Relaxed crystal structures

MgNiTiO(PO4)2 (Pnma), relaxed in r2SCAN+U:
{"group": "Pnma", "cell": {"a": 14.089, "b": 6.283, "c": 7.351}, "sites": [["Mg", "4c", 0.1905, 0.25, 0.0444], ["Ni", "4a", 0, 0, 0], ["Ti", "4c", 0.1181, 0.25, 0.6424], ["P", "4c", 0.3086, 0.25, 0.6229], ["P", "4c", 0.4287, 0.25, 0.142], ["O", "4c", 0.0058, 0.25, 0.5052], ["O", "4c", 0.0683, 0.25, 0.8689], ["O", "4c", 0.2328, 0.25, 0.4717], ["O", "4c", 0.2461, 0.25, 0.7967], ["O", "4c", 0.4759, 0.25, 0.3288], ["O", "8d", 0.1329, 0.5433, 0.1162], ["O", "8d", 0.1368, 0.5581, 0.6191]]}

NiB4O7 (Cmcm), relaxed in r2SCAN+U:
{"group": "Cmcm", "cell": {"a": 10.855, "b": 6.361, "c": 5.181}, "sites": [["Ni", "4c", 0, 0.7431, 0.25], ["B", "8g", 0.1159, 0.1847, 0.25], ["B", "8e", 0.2983, 0, 0], ["O", "4c", 0, 0.0675, 0.25], ["O", "8g", 0.2221, 0.0227, 0.25], ["O", "16h", 0.1266, 0.3141, 0.0229]]}

NiB4O7 (F-43m), relaxed in r2SCAN+U:
{"group": "F-43m", "cell": {"a": 7.299}, "sites": [["Ni", "4a", 0, 0, 0], ["B", "16e", 0.3864, 0.3864, 0.3864], ["O", "24f", 0.271, 0, 0], ["O", "4c", 0.25, 0.25, 0.25]]}

NiAlBO4 (Pnma), relaxed in r2SCAN+U:
{"group": "Pbnm", "cell": {"a": 4.324, "b": 9.848, "c": 5.651}, "sites": [["Al", "4a", 0, 0, 0], ["Ni", "4c", 0.9899, 0.2731, 0.25], ["B", "4c", 0.4128, 0.087, 0.25], ["O", "4c", 0.7433, 0.0801, 0.25], ["O", "4c", 0.2529, 0.4443, 0.25], ["O", "8d", 0.2659, 0.1487, 0.0379]]}

NiGe(BO3)2 (R-3), relaxed in r2SCAN+U:
{"group": "R-3", "cell": {"a": 4.568, "c": 14.249}, "sites": [["Ni", "3a", 0, 0, 0], ["Ge", "3b", 0, 0, 0.5], ["B", "6c", 0, 0, 0.2433], ["O", "18f", 0.2901, 0.9791, 0.2447]]}

NiSi(BO3)2 (R-3), relaxed in r2SCAN+U:
{"group": "R-3", "cell": {"a": 4.482, "c": 13.926}, "sites": [["Ni", "3a", 0, 0, 0], ["Si", "3b", 0, 0, 0.5], ["B", "6c", 0, 0, 0.2403], ["O", "18f", 0.288, 0.9654, 0.2419]]}

Mg3NiSi2O8 (R-3m), relaxed in r2SCAN+U:
{"group": "R-3m", "cell": {"a": 5.721, "c": 13.842}, "sites": [["Mg", "9d", 0.5, 0, 0.5], ["Ni", "3a", 0, 0, 0], ["Si", "6c", 0, 0, 0.3737], ["O", "6c", 0, 0, 0.2541], ["O", "18h", 0.1755, 0.8245, 0.0812]]}

NiGeO3 (R-3), relaxed in r2SCAN+U:
{"group": "R-3", "cell": {"a": 4.929, "c": 13.739}, "sites": [["Ni", "6c", 0, 0, 0.3552], ["Ge", "6c", 0, 0, 0.1531], ["O", "18f", 0.3149, 0.0218, 0.2436]]}

NiB4O7 (P6522), relaxed in r2SCAN+U:
{"group": "P6_522", "cell": {"a": 4.259, "c": 34.904}, "sites": [["Ni", "6b", 0.0863, 0.1726, 0.75], ["B", "12c", 0.2023, 0.5208, 0.2129], ["B", "12c", 0.2064, 0.5185, 0.4774], ["O", "6b", 0.6468, 0.2936, 0.75], ["O", "12c", 0.0183, 0.2113, 0.0407], ["O", "12c", 0.1664, 0.5629, 0.7118], ["O", "12c", 0.1859, 0.5565, 0.9831]]}

NiB4O7 (Ama2), relaxed in r2SCAN+U:
{"group": "Ama2", "cell": {"a": 11.704, "b": 7.364, "c": 4.24}, "sites": [["Ni", "4b", 0.25, 0.0431, 0.1295], ["B", "8c", 0.1376, 0.3997, 0.0788], ["B", "8c", 0.067, 0.242, 0.5515], ["O", "4b", 0.25, 0.32, 0.9805], ["O", "8c", 0.1194, 0.3973, 0.4111], ["O", "8c", 0.1343, 0.0845, 0.4751], ["O", "8c", 0.0513, 0.2782, 0.9065]]}
